Relaxed structures from a DFT study of the reaction Si2H5* + H* → SiH2* + SiH4(g) (elimination from an adsorbed fragment; the group's SiH3 leaves with the other site's H, and its Si atom bonds to that site) at two bonded surface atoms (Ge-Si2H5 and Ge-H) on otherwise H-covered Si(110)

They can include metastable forms, forms that only their symmetry keeps from distorting, and reference structures, such as a clean host or a free molecule. Many lattices were held, and may come from another functional. Learned potentials proposed many of the starting structures, and made any amorphous part.

A slab (2 Ge, 28 H and 60 Si atoms), relaxed in r2SCAN+rVV10 with the first 24 atoms held:
90
Lattice="11.5311 0 0 0 10.8716 0 0 0 27.5" pbc="T T F"
H 0 0.499 6
H 3.844 0.499 6
H 7.687 0.499 6
H 1.922 3.578 6
H 5.766 3.578 6
H 9.609 3.578 6
H 0 5.934 6
H 3.844 5.934 6
H 7.687 5.934 6
H 1.922 9.014 6
H 5.766 9.014 6
H 9.609 9.014 6
Si 0 1.359 7.217
Si 3.844 1.359 7.217
Si 7.687 1.359 7.217
Si 1.922 2.718 7.217
Si 5.766 2.718 7.217
Si 9.609 2.718 7.217
Si 0 6.795 7.217
Si 3.844 6.795 7.217
Si 7.687 6.795 7.217
Si 1.922 8.154 7.217
Si 5.766 8.154 7.217
Si 9.609 8.154 7.217
Si 0.001 0 9.127
Si 3.845 0.001 9.128
Si 7.686 0.002 9.128
Si 1.924 4.077 9.127
Si 5.765 4.074 9.137
Si 9.608 4.076 9.126
Si -0.001 5.43 9.124
Si 3.844 5.433 9.126
Si 7.687 5.431 9.125
Si 1.922 9.514 9.127
Si 5.765 9.515 9.127
Si 9.609 9.517 9.125
Si 0.003 1.365 11.04
Si 3.847 1.36 11.047
Si 7.685 1.365 11.044
Si 1.925 2.719 11.045
Si 9.61 2.719 11.045
Si 3.843 6.794 11.042
Si 7.691 6.795 11.036
Si 11.527 6.787 11.038
Si 1.915 8.143 11.035
Si 5.768 8.147 11.039
Si 9.612 8.152 11.035
Si 5.765 2.726 11.071
Si 1.913 9.501 12.948
Si 9.618 9.522 12.943
Si 3.841 10.835 12.934
Si 7.689 10.865 12.949
Si 0.005 0.007 12.954
Si 1.919 4.079 12.964
Si 5.766 4.106 12.989
Si 9.608 4.076 12.965
Si 3.837 5.445 12.968
Si 7.696 5.447 12.96
Si 11.529 5.437 12.963
Si 5.772 9.499 12.959
Ge 3.821 1.325 14.878
Si 7.715 1.34 14.864
Si 11.527 1.365 14.869
Si 1.897 2.719 14.875
Si 9.611 2.703 14.871
Si 0 6.81 14.867
Si 3.84 6.818 14.872
Si 7.716 6.825 14.858
Si 5.776 8.141 14.878
Si 1.918 8.154 14.868
Si 9.626 8.171 14.854
Ge 5.793 2.735 14.955
H 3.806 0.433 16.135
H 0 0.492 16.082
H 7.729 0.453 16.066
H 1.891 3.592 16.086
H 9.598 3.572 16.088
H 3.817 5.943 16.083
H 11.519 5.944 16.085
H 7.773 5.956 16.068
H 1.91 9.035 16.075
H 5.776 9.024 16.084
H 9.625 9.043 16.068
Si 5.598 3.652 17.151
H 6.196 4.999 17.326
H 4.148 3.746 17.469
H 6.046 0.773 18.391
H 8.071 2.086 18.372
Si 6.606 2.13 18.61
H 6.366 2.525 20.022

A slab (2 Ge, 28 H and 60 Si atoms), relaxed in r2SCAN+rVV10 with the first 24 atoms held:
90
Lattice="11.5311 0 0 0 10.8716 0 0 0 27.5" pbc="T T F"
H 0 0.499 6
H 3.844 0.499 6
H 7.687 0.499 6
H 1.922 3.578 6
H 5.766 3.578 6
H 9.609 3.578 6
H 0 5.934 6
H 3.844 5.934 6
H 7.687 5.934 6
H 1.922 9.014 6
H 5.766 9.014 6
H 9.609 9.014 6
Si 0 1.359 7.217
Si 3.844 1.359 7.217
Si 7.687 1.359 7.217
Si 1.922 2.718 7.217
Si 5.766 2.718 7.217
Si 9.609 2.718 7.217
Si 0 6.795 7.217
Si 3.844 6.795 7.217
Si 7.687 6.795 7.217
Si 1.922 8.154 7.217
Si 5.766 8.154 7.217
Si 9.609 8.154 7.217
Si 3.843 0.001 9.127
Si 7.684 0.001 9.129
Si 11.53 0 9.127
Si 1.922 4.076 9.128
Si 5.765 4.074 9.138
Si 9.606 4.077 9.125
Si -0.001 5.429 9.124
Si 3.844 5.432 9.126
Si 7.686 5.433 9.126
Si 1.921 9.515 9.126
Si 5.764 9.514 9.127
Si 9.608 9.516 9.126
Si 3.843 1.362 11.044
Si 7.681 1.361 11.048
Si 11.526 1.365 11.04
Si 1.92 2.718 11.048
Si 9.603 2.72 11.043
Si 3.84 6.792 11.041
Si 7.687 6.796 11.038
Si 11.527 6.788 11.038
Si 1.915 8.145 11.035
Si 5.763 8.148 11.04
Si 9.611 8.149 11.036
Si 5.763 2.725 11.073
Si 1.906 9.513 12.942
Si 9.613 9.51 12.95
Si 3.837 10.847 12.936
Si 11.526 0.007 12.953
Si 1.914 4.079 12.966
Si 5.765 4.103 12.994
Si 9.603 4.077 12.961
Si 3.833 5.443 12.967
Si 7.689 5.448 12.963
Si 11.524 5.437 12.961
Si 5.762 9.5 12.961
Si 7.686 10.855 12.951
Ge 3.811 1.338 14.884
Si 7.711 1.331 14.862
Si 11.518 1.366 14.868
Si 1.885 2.724 14.881
Si 9.603 2.702 14.864
Si 3.814 6.825 14.863
Si 7.689 6.818 14.868
Si 11.523 6.81 14.867
Si 5.754 8.141 14.879
Si 1.9 8.167 14.857
Si 9.608 8.158 14.866
Ge 5.794 2.733 14.963
H 3.793 0.42 16.121
H 7.729 0.465 16.082
H 11.518 0.493 16.081
H 1.89 3.596 16.095
H 9.607 3.573 16.078
H 7.719 5.941 16.077
H 11.53 5.943 16.084
H 3.759 5.956 16.074
H 1.898 9.041 16.069
H 5.756 9.024 16.086
H 9.614 9.035 16.076
Si 5.978 3.662 17.159
H 5.417 5.028 17.307
H 7.425 3.72 17.502
H 5.429 0.811 18.419
H 3.444 2.183 18.359
Si 4.906 2.186 18.618
H 5.139 2.587 20.029

A slab (2 Ge, 28 H and 60 Si atoms), relaxed in r2SCAN+rVV10 with the first 24 atoms held:
90
Lattice="11.5311 0 0 0 10.8716 0 0 0 27.5" pbc="T T F"
H 0 0.499 6
H 3.844 0.499 6
H 7.687 0.499 6
H 1.922 3.578 6
H 5.766 3.578 6
H 9.609 3.578 6
H 0 5.934 6
H 3.844 5.934 6
H 7.687 5.934 6
H 1.922 9.014 6
H 5.766 9.014 6
H 9.609 9.014 6
Si 0 1.359 7.217
Si 3.844 1.359 7.217
Si 7.687 1.359 7.217
Si 1.922 2.718 7.217
Si 5.766 2.718 7.217
Si 9.609 2.718 7.217
Si 0 6.795 7.217
Si 3.844 6.795 7.217
Si 7.687 6.795 7.217
Si 1.922 8.154 7.217
Si 5.766 8.154 7.217
Si 9.609 8.154 7.217
Si 0.002 0.004 9.127
Si 3.846 0.011 9.146
Si 7.684 0.007 9.126
Si 1.927 4.071 9.126
Si 5.764 4.068 9.143
Si 9.609 4.073 9.126
Si 0.001 5.422 9.12
Si 3.846 5.429 9.124
Si 7.688 5.429 9.126
Si 1.923 9.521 9.125
Si 5.764 9.521 9.123
Si 9.609 9.526 9.119
Si 0.002 1.359 11.047
Si 7.685 1.364 11.045
Si 1.926 2.715 11.046
Si 9.609 2.717 11.046
Si 3.841 6.806 11.026
Si 7.701 6.81 11.025
Si 11.522 6.791 11.022
Si 1.91 8.143 11.025
Si 5.77 8.149 11.028
Si 9.62 8.161 11.023
Si 3.848 1.353 11.094
Si 5.765 2.73 11.09
Si 1.905 4.111 12.932
Si 11.513 5.452 12.947
Si 9.629 9.5 12.95
Si 7.708 10.844 12.932
Si 9.601 4.081 12.961
Si 5.765 4.178 12.966
Si 3.819 5.478 12.957
Si 7.708 5.48 12.955
Si 1.907 9.473 12.956
Si 5.793 9.479 12.959
Si 3.848 10.781 12.974
Si 0.012 10.87 12.964
Si 7.702 1.331 14.82
Si 1.909 2.757 14.824
Ge 3.788 1.311 14.871
Si 0.012 1.388 14.859
Si 9.602 2.695 14.858
Ge 5.823 2.776 14.86
Si 3.837 6.813 14.886
Si 7.702 6.813 14.887
Si 11.522 6.795 14.873
Si 1.907 8.139 14.886
Si 5.772 8.137 14.882
Si 9.618 8.157 14.876
H 7.682 0.47 16.041
H 1.923 3.618 16.045
H 0.04 0.531 16.084
H 9.575 3.553 16.082
H 3.844 5.898 16.068
H 7.712 5.913 16.08
H 11.51 5.905 16.074
H 1.886 9.042 16.076
H 9.632 9.046 16.077
H 5.773 9.051 16.067
Si 4.818 2.045 16.855
H 5.739 1.218 17.671
H 3.907 2.868 17.686
H 3.996 7.71 18.041
H 3.608 10.096 17.954
Si 4.209 8.996 18.745
H 5.661 9.238 18.908
H 3.566 8.937 20.079
